Relaxed structures from a DFT study of these cases:
- a single Co adatom on α-cristobalite SiO2(101) with 4.9 F per nm²
- a 2-atom Co cluster on α-cristobalite SiO2(101) with 4.9 F per nm²
- a 3-atom Co cluster on α-cristobalite SiO2(101) with 4.9 F per nm²
- a 4-atom Co cluster on α-cristobalite SiO2(101) with 4.9 F per nm²
- a 5-atom Co cluster on α-cristobalite SiO2(101) with 4.9 F per nm²
- a 6-atom Co cluster on α-cristobalite SiO2(101) with 4.9 F per nm²

They can include metastable forms and reference structures, such as a clean host or a free molecule. Learned potentials proposed many of the starting structures, and made any amorphous part.

A slab (Co5F8H8O56Si32, net moment 11 μB), relaxed in r2SCAN+rVV10 with the first 40 atoms held:
109
Lattice="12.8567 0 0 -2.0524 12.6918 0 0 0 26.7" pbc="T T F"
H 7.08 2.814 2
H 3.353 5.987 2
H -0.375 9.16 2
H 8.755 12.333 2
H 1.73 0.184 2.474
H 10.859 3.357 2.474
H 7.132 6.53 2.474
H 3.405 9.703 2.474
O 5.86 1.102 3.332
O 2.133 4.275 3.332
O 11.262 7.448 3.332
O 7.535 10.621 3.332
Si 6.589 2.542 3.355
Si 2.862 5.715 3.355
Si -0.866 8.888 3.355
Si 8.264 12.061 3.355
Si 2.254 0.294 3.843
O 9.267 0.518 3.774
Si 11.383 3.467 3.843
O 5.539 3.691 3.774
Si 7.656 6.64 3.843
O 1.812 6.864 3.774
Si 3.929 9.813 3.843
O 10.941 10.037 3.774
O 0 2.816 3.898
O 9.129 5.989 3.898
O 5.402 9.162 3.898
O 1.675 12.335 3.898
Si 5.232 0.017 4.345
O 2.383 1.84 4.29
Si 1.505 3.19 4.345
O 11.512 5.013 4.29
Si 10.634 6.363 4.345
O 7.785 8.186 4.29
Si 6.907 9.536 4.345
O 4.058 11.359 4.29
O 7.806 2.578 4.414
O 4.078 5.75 4.414
O 0.351 8.923 4.414
O 9.48 12.096 4.414
Si 9.103 1.719 4.845
Si 5.376 4.891 4.846
Si 1.651 8.063 4.848
Si 10.779 11.238 4.847
O 10.408 2.673 4.867
O 6.68 5.846 4.865
O 2.952 9.022 4.865
O -0.774 12.193 4.865
O 5.247 0.643 5.837
O 1.542 3.817 5.833
O 10.655 6.99 5.835
O 6.944 10.184 5.825
O 8.893 1.127 6.33
O 5.171 4.3 6.332
O 1.464 7.462 6.332
O 10.582 10.648 6.335
O 5.604 8.461 7.238
Si 4.676 0.393 7.325
O 0.211 2.115 7.306
Si 0.96 3.548 7.311
O 9.329 5.285 7.306
Si 10.076 6.718 7.315
Si 6.355 9.895 7.298
O 1.851 11.664 7.336
O 3.654 1.571 7.729
O -0.092 4.715 7.684
O 9.038 7.884 7.717
O 5.308 11.051 7.709
Si 9.488 1.281 7.826
Si 5.766 4.465 7.827
Si 2.042 7.635 7.837
Si -1.702 10.809 7.84
O 10.959 0.624 7.906
O 7.229 3.791 7.918
O 3.517 6.987 7.944
O -0.234 10.146 7.954
O 9.631 2.836 8.241
O 5.93 6.027 8.213
O 2.182 9.201 8.2
Si 12.467 1.009 8.311
Si 8.741 4.172 8.313
Si 5.042 7.36 8.27
Si 1.283 10.524 8.319
O -1.552 12.364 8.251
O 5.89 0.407 8.389
O 2.151 3.592 8.396
O 11.28 6.747 8.391
O 7.541 9.908 8.389
O 8.498 0.502 8.827
Si 3.472 2.767 8.805
O 4.766 3.719 8.839
Si -0.256 5.909 8.755
O 1.03 6.857 8.813
Si 8.862 9.078 8.792
O 10.146 10.044 8.831
Si 5.146 12.248 8.783
F 5.205 8.011 9.71
F 12.513 1.596 9.769
F 8.805 4.751 9.772
F 1.379 11.08 9.8
F 3.275 2.157 10.234
F -0.485 5.238 10.174
F 8.664 8.474 10.222
F 4.938 11.642 10.214
Co 3.832 7.717 11.599
Co 2.412 9.512 11.673
Co 0.694 5.585 12.155
Co 3.048 5.629 12.174
Co 1.753 7.495 12.463

A slab (Co5F8H8O56Si32, net moment 11 μB), relaxed in r2SCAN+rVV10 with the first 40 atoms held:
109
Lattice="12.8567 0 0 -2.0524 12.6918 0 0 0 26.7" pbc="T T F"
H 7.08 2.814 2
H 3.353 5.987 2
H -0.375 9.16 2
H 8.755 12.333 2
H 1.73 0.184 2.474
H 10.859 3.357 2.474
H 7.132 6.53 2.474
H 3.405 9.703 2.474
O 5.86 1.102 3.332
O 2.133 4.275 3.332
O 11.262 7.448 3.332
O 7.535 10.621 3.332
Si 6.589 2.542 3.355
Si 2.862 5.715 3.355
Si -0.866 8.888 3.355
Si 8.264 12.061 3.355
Si 2.254 0.294 3.843
O 9.267 0.518 3.774
Si 11.383 3.467 3.843
O 5.539 3.691 3.774
Si 7.656 6.64 3.843
O 1.812 6.864 3.774
Si 3.929 9.813 3.843
O 10.941 10.037 3.774
O 0 2.816 3.898
O 9.129 5.989 3.898
O 5.402 9.162 3.898
O 1.675 12.335 3.898
Si 5.232 0.017 4.345
O 2.383 1.84 4.29
Si 1.505 3.19 4.345
O 11.512 5.013 4.29
Si 10.634 6.363 4.345
O 7.785 8.186 4.29
Si 6.907 9.536 4.345
O 4.058 11.359 4.29
O 7.806 2.578 4.414
O 4.078 5.75 4.414
O 0.351 8.923 4.414
O 9.48 12.096 4.414
Si 9.104 1.718 4.847
Si 5.374 4.895 4.839
Si 1.647 8.063 4.847
Si 10.779 11.238 4.844
O 10.409 2.671 4.865
O 6.68 5.845 4.866
O 2.952 9.02 4.862
O -0.775 12.195 4.864
O 5.277 0.66 5.827
O 1.585 3.79 5.849
O 10.651 6.975 5.837
O 6.93 10.162 5.835
O 8.906 1.113 6.329
O 5.135 4.313 6.323
O 1.435 7.47 6.325
O 10.581 10.657 6.333
Si 4.688 0.38 7.296
O 0.14 2.221 7.341
Si 0.939 3.629 7.315
O 5.596 8.475 7.321
Si 6.356 9.9 7.319
O 1.848 11.669 7.269
O 9.326 5.361 7.415
Si 10.132 6.766 7.355
O 3.647 1.557 7.688
O 0.045 4.891 7.663
O 9.096 7.968 7.697
O 5.306 11.066 7.706
Si 9.464 1.299 7.835
O 7.23 3.822 7.833
Si 5.77 4.483 7.797
Si 2.013 7.661 7.819
Si -1.691 10.859 7.826
O 3.482 6.977 7.911
O -0.23 10.187 7.947
O 10.944 0.66 7.965
O 9.572 2.847 8.239
O 5.891 6.03 8.235
O 2.215 9.236 8.16
O -1.536 12.432 8.181
Si 12.459 1.057 8.311
Si 8.719 4.204 8.346
Si 4.991 7.359 8.31
Si 1.298 10.545 8.285
O 5.866 0.4 8.397
O 11.341 6.844 8.402
O 7.551 9.945 8.4
O 2.127 3.545 8.473
O 8.474 0.516 8.834
Si 3.512 2.734 8.762
O 4.776 3.707 8.816
Si 8.894 9.136 8.784
O 10.149 10.145 8.848
Si 5.134 12.25 8.787
O 1.01 6.995 8.874
Si -0.408 5.776 9.005
F 11.176 4.574 9.46
F 1.408 11.116 9.749
F 12.58 1.59 9.796
F 8.567 4.683 9.838
F 5.033 7.919 9.781
F 3.294 2.16 10.218
F 8.713 8.524 10.217
F 4.932 11.646 10.218
Co 1.445 4.085 10.506
Co 1.003 6.331 10.721
Co -0.685 4.822 11.215
Co -0.266 6.598 12.591
Co 1.109 4.76 12.699

A slab (Co5F8H8O56Si32, net moment 11 μB), relaxed in r2SCAN+rVV10 with the first 40 atoms held:
109
Lattice="12.8567 0 0 -2.0524 12.6918 0 0 0 26.7" pbc="T T F"
H 7.08 2.814 2
H 3.353 5.987 2
H -0.375 9.16 2
H 8.755 12.333 2
H 1.73 0.184 2.474
H 10.859 3.357 2.474
H 7.132 6.53 2.474
H 3.405 9.703 2.474
O 5.86 1.102 3.332
O 2.133 4.275 3.332
O 11.262 7.448 3.332
O 7.535 10.621 3.332
Si 6.589 2.542 3.355
Si 2.862 5.715 3.355
Si -0.866 8.888 3.355
Si 8.264 12.061 3.355
Si 2.254 0.294 3.843
O 9.267 0.518 3.774
Si 11.383 3.467 3.843
O 5.539 3.691 3.774
Si 7.656 6.64 3.843
O 1.812 6.864 3.774
Si 3.929 9.813 3.843
O 10.941 10.037 3.774
O 0 2.816 3.898
O 9.129 5.989 3.898
O 5.402 9.162 3.898
O 1.675 12.335 3.898
Si 5.232 0.017 4.345
O 2.383 1.84 4.29
Si 1.505 3.19 4.345
O 11.512 5.013 4.29
Si 10.634 6.363 4.345
O 7.785 8.186 4.29
Si 6.907 9.536 4.345
O 4.058 11.359 4.29
O 7.806 2.578 4.414
O 4.078 5.75 4.414
O 0.351 8.923 4.414
O 9.48 12.096 4.414
Si 9.105 1.721 4.838
Si 1.647 8.07 4.835
Si 10.78 11.237 4.842
O 10.41 2.673 4.866
Si 5.376 4.889 4.856
O 6.681 5.843 4.859
O 2.949 9.024 4.869
O -0.772 12.192 4.867
O 1.553 3.837 5.826
O 10.672 7.005 5.829
O 6.922 10.149 5.844
O 5.263 0.606 5.855
O 8.926 1.111 6.32
O 5.204 4.25 6.324
O 1.379 7.518 6.325
O 10.6 10.63 6.327
O 0.37 2.01 7.243
Si 1.034 3.479 7.308
O 9.403 5.273 7.295
Si 10.153 6.698 7.327
Si 4.78 0.311 7.363
O 5.711 8.418 7.413
Si 6.439 9.834 7.36
O 2.082 11.513 7.406
O 3.603 6.91 7.608
O 11.067 0.614 7.818
Si 9.605 1.295 7.774
O 3.697 1.411 7.819
O -0.08 4.547 7.772
Si 5.817 4.456 7.816
Si 2.123 7.482 7.75
O 9.127 7.84 7.806
O -0.119 10.092 7.812
Si -1.602 10.75 7.798
O 5.416 11.018 7.825
O 7.295 3.783 7.888
O 9.731 2.843 8.181
O 5.923 5.996 8.204
O -1.45 12.294 8.242
Si 12.578 0.946 8.259
Si 8.803 4.16 8.294
O 11.407 6.701 8.349
Si 1.358 10.423 8.334
O 6.021 0.406 8.401
O 2.255 3.53 8.36
O 2.224 9.03 8.378
O 7.71 9.958 8.359
Si 4.996 7.345 8.478
O 8.651 0.527 8.823
Si 3.555 2.688 8.808
O 4.857 3.616 8.816
Si -0.191 5.802 8.78
O 1.177 6.655 8.763
Si 8.973 9.076 8.827
O 10.316 9.97 8.836
Si 5.301 12.292 8.784
F 12.603 1.553 9.71
F 8.898 4.694 9.764
F 1.334 10.954 9.815
Co 3.551 8.683 9.974
F -0.388 5.291 10.248
F 3.323 2.165 10.27
F 8.759 8.595 10.298
F 5.168 11.826 10.317
Co 5.432 7.555 10.751
Co 3.363 6.56 10.932
F 6.863 6.629 11.141
Co 5.029 9.843 11.176
Co 3.585 8.414 12.268

A slab (Co5F8H8O56Si32, net moment 11 μB), relaxed in PBEsol with the first 40 atoms held:
109
Lattice="12.8567 0 0 -2.0524 12.6918 0 0 0 26.7" pbc="T T F"
H 7.08 2.814 2
H 3.353 5.987 2
H -0.375 9.16 2
H 8.755 12.333 2
H 1.73 0.184 2.474
H 10.859 3.357 2.474
H 7.132 6.53 2.474
H 3.405 9.703 2.474
O 5.86 1.102 3.332
O 2.133 4.275 3.332
O 11.262 7.448 3.332
O 7.535 10.621 3.332
Si 6.589 2.542 3.355
Si 2.862 5.715 3.355
Si -0.866 8.888 3.355
Si 8.264 12.061 3.355
Si 2.254 0.294 3.843
O 9.267 0.518 3.774
Si 11.383 3.467 3.843
O 5.539 3.691 3.774
Si 7.656 6.64 3.843
O 1.812 6.864 3.774
Si 3.929 9.813 3.843
O 10.941 10.037 3.774
O 0 2.816 3.898
O 9.129 5.989 3.898
O 5.402 9.162 3.898
O 1.675 12.335 3.898
Si 5.232 0.017 4.345
O 2.383 1.84 4.29
Si 1.505 3.19 4.345
O 11.512 5.013 4.29
Si 10.634 6.363 4.345
O 7.785 8.186 4.29
Si 6.907 9.536 4.345
O 4.058 11.359 4.29
O 7.806 2.578 4.414
O 4.078 5.75 4.414
O 0.351 8.923 4.414
O 9.48 12.096 4.414
Si 9.105 1.715 4.866
O 10.415 2.671 4.883
Si 5.379 4.891 4.859
O 6.686 5.849 4.882
Si 1.652 8.064 4.858
O 2.959 9.022 4.882
Si 10.781 11.236 4.857
O -0.769 12.195 4.883
O 5.25 0.647 5.842
O 1.537 3.824 5.841
O 10.669 7.004 5.837
O 6.953 10.155 5.843
O 8.908 1.134 6.375
O 5.174 4.307 6.357
O 1.447 7.48 6.354
O 10.575 10.648 6.352
Si 4.697 0.402 7.344
Si 0.986 3.576 7.343
O 9.34 5.312 7.315
Si 10.1 6.742 7.333
Si 6.389 9.91 7.339
O 0.243 2.133 7.358
O 5.608 8.493 7.375
O 1.903 11.655 7.383
O 3.658 1.573 7.748
O -0.068 4.737 7.74
O 9.059 7.916 7.736
O 5.356 11.113 7.687
Si -1.668 10.801 7.849
O 10.997 0.639 7.936
Si 9.535 1.33 7.868
O 7.251 3.799 7.933
Si 5.784 4.478 7.856
O 3.519 6.96 7.934
Si 2.053 7.643 7.854
O -0.198 10.127 7.922
O 9.674 2.89 8.248
Si 12.514 1.004 8.347
O 5.944 6.037 8.267
O 2.224 9.2 8.272
O -1.499 12.362 8.262
O 5.93 0.469 8.398
O 2.196 3.633 8.416
Si 8.754 4.216 8.354
O 11.307 6.783 8.412
Si 5.024 7.359 8.369
O 7.59 9.968 8.422
Si 1.304 10.523 8.369
Si 3.498 2.769 8.834
Si -0.24 5.93 8.828
Si 8.897 9.101 8.831
Si 5.149 12.262 8.802
O 8.54 0.522 8.905
O 4.798 3.72 8.888
O 1.059 6.889 8.879
O 10.202 10.051 8.882
F -0.243 1.562 9.84
F 8.803 4.842 9.798
F 5.054 7.904 9.849
F 1.326 11.065 9.85
F 4.929 11.602 10.214
F 3.273 2.167 10.271
F -0.443 5.331 10.268
F 8.684 8.497 10.267
Co 8.977 0.914 10.904
Co 11.01 1.706 11.596
Co 8.04 2.315 12.196
Co 9.933 3.196 12.68
Co 9.666 0.833 13.014

A slab (Co5F8H8O56Si32, net moment 11 μB), relaxed in rev-vdW-DF2 with the first 40 atoms held:
109
Lattice="12.8567 0 0 -2.0524 12.6918 0 0 0 26.7" pbc="T T F"
H 7.08 2.814 2
H 3.353 5.987 2
H -0.375 9.16 2
H 8.755 12.333 2
H 1.73 0.184 2.474
H 10.859 3.357 2.474
H 7.132 6.53 2.474
H 3.405 9.703 2.474
O 5.86 1.102 3.332
O 2.133 4.275 3.332
O 11.262 7.448 3.332
O 7.535 10.621 3.332
Si 6.589 2.542 3.355
Si 2.862 5.715 3.355
Si -0.866 8.888 3.355
Si 8.264 12.061 3.355
Si 2.254 0.294 3.843
O 9.267 0.518 3.774
Si 11.383 3.467 3.843
O 5.539 3.691 3.774
Si 7.656 6.64 3.843
O 1.812 6.864 3.774
Si 3.929 9.813 3.843
O 10.941 10.037 3.774
O 0 2.816 3.898
O 9.129 5.989 3.898
O 5.402 9.162 3.898
O 1.675 12.335 3.898
Si 5.232 0.017 4.345
O 2.383 1.84 4.29
Si 1.505 3.19 4.345
O 11.512 5.013 4.29
Si 10.634 6.363 4.345
O 7.785 8.186 4.29
Si 6.907 9.536 4.345
O 4.058 11.359 4.29
O 7.806 2.578 4.414
O 4.078 5.75 4.414
O 0.351 8.923 4.414
O 9.48 12.096 4.414
Si 9.106 1.716 4.863
O 10.417 2.675 4.892
Si 5.377 4.887 4.866
O 6.688 5.847 4.891
Si 1.65 8.061 4.865
O 2.961 9.02 4.892
Si 10.779 11.233 4.864
O -0.767 12.193 4.892
O 5.261 0.646 5.849
O 1.531 3.82 5.848
O 10.667 7.008 5.841
O 6.941 10.168 5.846
O 8.896 1.118 6.355
O 5.165 4.286 6.359
O 1.437 7.456 6.356
O 10.564 10.629 6.355
Si 4.675 0.369 7.337
Si 0.965 3.551 7.345
O 9.351 5.267 7.294
Si 10.085 6.718 7.329
O 5.614 8.438 7.318
Si 6.357 9.884 7.332
O 1.868 11.621 7.321
O 0.221 2.105 7.353
O 3.625 1.538 7.741
O -0.097 4.713 7.742
O 9.021 7.876 7.736
O 5.289 11.044 7.723
O 10.976 0.584 7.939
Si 9.508 1.273 7.858
O 7.253 3.753 7.933
Si 5.782 4.436 7.861
O 3.516 6.92 7.935
Si 2.048 7.611 7.858
O -0.215 10.084 7.937
Si -1.682 10.775 7.859
O 9.679 2.833 8.278
Si 8.766 4.168 8.335
O 5.946 5.997 8.283
Si 5.029 7.327 8.345
O 2.224 9.175 8.269
Si 1.297 10.499 8.344
O -1.505 12.337 8.275
O 5.872 0.4 8.439
Si 12.491 0.977 8.356
O 2.172 3.608 8.43
O 11.284 6.766 8.424
O 7.552 9.935 8.43
Si 3.475 2.732 8.836
Si -0.261 5.907 8.834
Si 8.864 9.069 8.832
Si 5.144 12.242 8.81
O 8.503 0.494 8.861
O 4.791 3.671 8.888
O 1.048 6.858 8.885
O 10.173 10.02 8.881
F 12.532 1.538 9.843
F 8.823 4.809 9.787
F 5.072 7.921 9.815
F 1.347 11.084 9.816
F 3.259 2.119 10.276
F -0.473 5.296 10.275
F 8.654 8.457 10.272
F 4.978 11.604 10.261
Co 10.331 1.336 11.98
Co 8.256 0.21 12.139
Co 9.247 3.166 12.285
Co 7.333 2.136 12.469
Co 9.116 1.326 13.798

A slab (Co5F8H8O56Si32, net moment 11 μB), relaxed in PBEsol with the first 40 atoms held:
109
Lattice="12.8567 0 0 -2.0524 12.6918 0 0 0 26.7" pbc="T T F"
H 7.08 2.814 2
H 3.353 5.987 2
H -0.375 9.16 2
H 8.755 12.333 2
H 1.73 0.184 2.474
H 10.859 3.357 2.474
H 7.132 6.53 2.474
H 3.405 9.703 2.474
O 5.86 1.102 3.332
O 2.133 4.275 3.332
O 11.262 7.448 3.332
O 7.535 10.621 3.332
Si 6.589 2.542 3.355
Si 2.862 5.715 3.355
Si -0.866 8.888 3.355
Si 8.264 12.061 3.355
Si 2.254 0.294 3.843
O 9.267 0.518 3.774
Si 11.383 3.467 3.843
O 5.539 3.691 3.774
Si 7.656 6.64 3.843
O 1.812 6.864 3.774
Si 3.929 9.813 3.843
O 10.941 10.037 3.774
O 0 2.816 3.898
O 9.129 5.989 3.898
O 5.402 9.162 3.898
O 1.675 12.335 3.898
Si 5.232 0.017 4.345
O 2.383 1.84 4.29
Si 1.505 3.19 4.345
O 11.512 5.013 4.29
Si 10.634 6.363 4.345
O 7.785 8.186 4.29
Si 6.907 9.536 4.345
O 4.058 11.359 4.29
O 7.806 2.578 4.414
O 4.078 5.75 4.414
O 0.351 8.923 4.414
O 9.48 12.096 4.414
Si 9.106 1.717 4.859
O 10.415 2.672 4.883
Si 5.377 4.894 4.852
O 6.686 5.847 4.884
Si 1.65 8.063 4.859
O 2.958 9.021 4.88
Si 10.781 11.237 4.856
O -0.769 12.196 4.882
O 5.28 0.656 5.838
O 6.929 10.157 5.847
O 1.584 3.777 5.867
O 10.652 6.967 5.85
O 5.138 4.316 6.346
O 1.439 7.475 6.349
O 8.902 1.118 6.351
O 10.579 10.656 6.354
Si 4.695 0.389 7.32
Si 0.949 3.62 7.348
Si 6.362 9.904 7.343
O 1.844 11.678 7.313
O 0.143 2.213 7.391
Si 10.142 6.765 7.381
O 5.594 8.478 7.363
O 9.329 5.359 7.458
O 3.651 1.577 7.699
O 0.05 4.892 7.692
O 9.101 7.972 7.721
O 5.309 11.077 7.728
Si 5.779 4.485 7.827
Si 2.023 7.674 7.849
Si 9.473 1.301 7.862
O 7.238 3.805 7.866
Si -1.684 10.855 7.854
O 10.948 0.636 7.983
O 3.486 6.965 7.951
O -0.223 10.165 7.972
O 2.244 9.249 8.2
O -1.512 12.428 8.223
O 9.603 2.851 8.283
O 5.915 6.034 8.275
Si 1.301 10.548 8.334
O 5.874 0.423 8.428
Si 12.46 1.044 8.366
Si 8.726 4.2 8.398
O 11.355 6.854 8.433
Si 4.996 7.359 8.363
O 7.561 9.962 8.429
O 2.134 3.553 8.526
Si 3.527 2.731 8.811
Si 8.9 9.138 8.819
Si 5.14 12.258 8.822
O 8.485 0.527 8.882
O 4.788 3.72 8.864
O 1.005 7.025 8.918
O 10.161 10.147 8.895
Si -0.389 5.783 9.041
F 11.198 4.595 9.549
F 5.036 7.908 9.846
F 1.391 11.104 9.813
F 12.551 1.556 9.864
F 8.562 4.667 9.901
F 3.335 2.123 10.262
F 8.707 8.528 10.261
F 4.929 11.653 10.262
Co 1.462 4.233 10.501
Co 1.041 6.34 10.755
Co -0.686 4.969 11.301
Co 1.159 4.694 12.617
Co -0.082 6.499 12.734

A slab (Co5F8H8O56Si32, net moment 11 μB), relaxed in rev-vdW-DF2 with the first 40 atoms held:
109
Lattice="12.8567 0 0 -2.0524 12.6918 0 0 0 26.7" pbc="T T F"
H 7.08 2.814 2
H 3.353 5.987 2
H -0.375 9.16 2
H 8.755 12.333 2
H 1.73 0.184 2.474
H 10.859 3.357 2.474
H 7.132 6.53 2.474
H 3.405 9.703 2.474
O 5.86 1.102 3.332
O 2.133 4.275 3.332
O 11.262 7.448 3.332
O 7.535 10.621 3.332
Si 6.589 2.542 3.355
Si 2.862 5.715 3.355
Si -0.866 8.888 3.355
Si 8.264 12.061 3.355
Si 2.254 0.294 3.843
O 9.267 0.518 3.774
Si 11.383 3.467 3.843
O 5.539 3.691 3.774
Si 7.656 6.64 3.843
O 1.812 6.864 3.774
Si 3.929 9.813 3.843
O 10.941 10.037 3.774
O 0 2.816 3.898
O 9.129 5.989 3.898
O 5.402 9.162 3.898
O 1.675 12.335 3.898
Si 5.232 0.017 4.345
O 2.383 1.84 4.29
Si 1.505 3.19 4.345
O 11.512 5.013 4.29
Si 10.634 6.363 4.345
O 7.785 8.186 4.29
Si 6.907 9.536 4.345
O 4.058 11.359 4.29
O 7.806 2.578 4.414
O 4.078 5.75 4.414
O 0.351 8.923 4.414
O 9.48 12.096 4.414
Si 9.104 1.714 4.866
O 10.417 2.671 4.893
Si 5.375 4.89 4.858
O 6.688 5.845 4.894
Si 1.649 8.06 4.864
O 2.96 9.021 4.889
Si 10.78 11.234 4.863
O -0.767 12.195 4.891
O 5.287 0.667 5.837
O 10.654 6.982 5.848
O 6.929 10.168 5.847
O 1.583 3.788 5.868
O 5.119 4.299 6.348
O 1.428 7.456 6.349
O 8.89 1.101 6.355
O 10.569 10.639 6.358
Si 4.68 0.386 7.309
Si 0.942 3.622 7.349
O 5.592 8.458 7.336
Si 6.345 9.899 7.337
O 1.837 11.665 7.278
O 0.14 2.204 7.377
O 9.332 5.335 7.425
Si 10.124 6.761 7.373
O 3.622 1.569 7.681
O 0.035 4.889 7.703
O 9.061 7.954 7.715
O 5.276 11.062 7.724
O 7.235 3.772 7.841
Si 5.774 4.458 7.828
Si 2.022 7.655 7.848
Si 9.469 1.276 7.867
O 3.485 6.934 7.947
Si -1.685 10.831 7.858
O 10.948 0.607 7.977
O -0.22 10.136 7.965
O 2.262 9.237 8.184
O -1.506 12.41 8.223
O 9.607 2.83 8.286
O 5.922 6.012 8.274
Si 5 7.34 8.347
Si 1.308 10.534 8.312
O 5.85 0.418 8.434
Si 12.463 1.029 8.355
Si 8.722 4.181 8.376
O 11.328 6.859 8.439
O 7.539 9.959 8.437
O 2.121 3.552 8.535
Si 3.507 2.713 8.809
Si 8.877 9.122 8.823
Si 5.115 12.244 8.826
O 8.472 0.502 8.886
O 4.783 3.69 8.87
O 0.994 7.028 8.922
O 10.153 10.12 8.897
Si -0.408 5.792 9.05
F 11.192 4.589 9.566
F 5.042 7.911 9.829
F 1.404 11.11 9.79
F 12.552 1.554 9.857
F 8.545 4.678 9.874
F 3.32 2.078 10.255
F 8.682 8.5 10.266
F 4.899 11.628 10.266
Co 1.444 4.248 10.587
Co 1.01 6.375 10.798
Co -0.746 5.014 11.362
Co 1.097 4.718 12.709
Co -0.133 6.58 12.785

A slab (Co6F8H8O56Si32, net moment 14 μB), relaxed in r2SCAN+rVV10 with the first 40 atoms held:
110
Lattice="12.8567 0 0 -2.0524 12.6918 0 0 0 26.7" pbc="T T F"
H 7.08 2.814 2
H 3.353 5.987 2
H -0.375 9.16 2
H 8.755 12.333 2
H 1.73 0.184 2.474
H 10.859 3.357 2.474
H 7.132 6.53 2.474
H 3.405 9.703 2.474
O 5.86 1.102 3.332
O 2.133 4.275 3.332
O 11.262 7.448 3.332
O 7.535 10.621 3.332
Si 6.589 2.542 3.355
Si 2.862 5.715 3.355
Si -0.866 8.888 3.355
Si 8.264 12.061 3.355
Si 2.254 0.294 3.843
O 9.267 0.518 3.774
Si 11.383 3.467 3.843
O 5.539 3.691 3.774
Si 7.656 6.64 3.843
O 1.812 6.864 3.774
Si 3.929 9.813 3.843
O 10.941 10.037 3.774
O 0 2.816 3.898
O 9.129 5.989 3.898
O 5.402 9.162 3.898
O 1.675 12.335 3.898
Si 5.232 0.017 4.345
O 2.383 1.84 4.29
Si 1.505 3.19 4.345
O 11.512 5.013 4.29
Si 10.634 6.363 4.345
O 7.785 8.186 4.29
Si 6.907 9.536 4.345
O 4.058 11.359 4.29
O 7.806 2.578 4.414
O 4.078 5.75 4.414
O 0.351 8.923 4.414
O 9.48 12.096 4.414
Si 9.104 1.718 4.846
Si 5.377 4.892 4.848
Si 1.647 8.066 4.843
Si 10.776 11.236 4.847
O 10.409 2.675 4.869
O 6.682 5.846 4.869
O 2.953 9.018 4.869
O -0.775 12.193 4.867
O 5.266 0.64 5.838
O 1.524 3.829 5.836
O 10.69 7.008 5.817
O 6.949 10.157 5.836
O 8.908 1.132 6.337
O 5.182 4.295 6.335
O 1.426 7.473 6.329
O 10.57 10.636 6.327
Si 4.733 0.349 7.332
O 0.304 2.082 7.335
Si 1.025 3.523 7.338
Si 10.159 6.782 7.32
O 1.945 11.602 7.333
O 9.445 5.329 7.372
O 5.734 8.483 7.422
Si 6.479 9.918 7.367
O 9.166 7.953 7.724
O 5.406 11.073 7.744
Si 9.54 1.297 7.817
O 3.674 1.491 7.756
Si 5.816 4.446 7.817
O -0.042 4.639 7.827
O 3.594 6.988 7.752
Si 2.115 7.615 7.785
Si -1.673 10.77 7.811
O 11.009 0.632 7.873
O 7.306 3.824 7.851
O -0.192 10.113 7.861
O 9.702 2.855 8.22
O 2.214 9.158 8.249
O -1.502 12.325 8.236
Si 12.52 0.968 8.308
Si 8.807 4.189 8.303
O 5.925 5.985 8.271
O 11.437 6.814 8.323
Si 5.065 7.342 8.328
Si 1.31 10.486 8.304
O 5.952 0.406 8.387
O 2.264 3.591 8.369
O 7.71 10.028 8.393
Si 3.548 2.715 8.798
O 4.874 3.622 8.834
Si -0.159 5.935 8.768
O 1.194 6.788 8.829
O 10.21 10.016 8.846
Si 5.221 12.272 8.802
O 8.555 0.554 8.853
Si 8.796 8.94 8.995
F 7.555 7.845 9.581
F 12.547 1.529 9.781
F 8.818 4.707 9.796
F 4.875 7.827 9.814
F 1.314 11.043 9.778
F 3.314 2.159 10.248
F 5.015 11.696 10.248
F -0.483 5.499 10.271
Co 10.35 9.294 10.705
Co 8.648 7.893 11.298
Co 10.89 7.08 11.353
Co -1.401 8.773 12.738
Co 9.325 9.567 12.735
Co 9.716 7.351 13.268
